Relaxed structures from a DFT study of gaseous InClBr; name: bromochloroindium

They can include metastable forms and fragments. An ion may have rearranged or come apart. Learned potentials proposed many of the starting structures.

The neutral form of InClBr (1 Br, 1 Cl and 1 In atoms, doublet), relaxed in ωB97X-D3(BJ):
3
pbc="F F F"
In 0.282 0.722 0.26
Cl -1.844 0.056 0.969
Br 1.562 -0.778 -1.229

The cation of InClBr (1 Br, 1 Cl and 1 In atoms, charge +1, singlet), relaxed in ωB97X-D3(BJ):
3
pbc="F F F"
In -0.033 0.008 0.023
Cl -1.848 0.408 1.199
Br 1.881 -0.415 -1.222

The anion of InClBr (1 Br, 1 Cl and 1 In atoms, charge -1, singlet), relaxed in ωB97X-D3(BJ):
3
pbc="F F F"
In 0.338 1.022 0.37
Cl -1.827 -0.199 0.837
Br 1.489 -0.824 -1.207
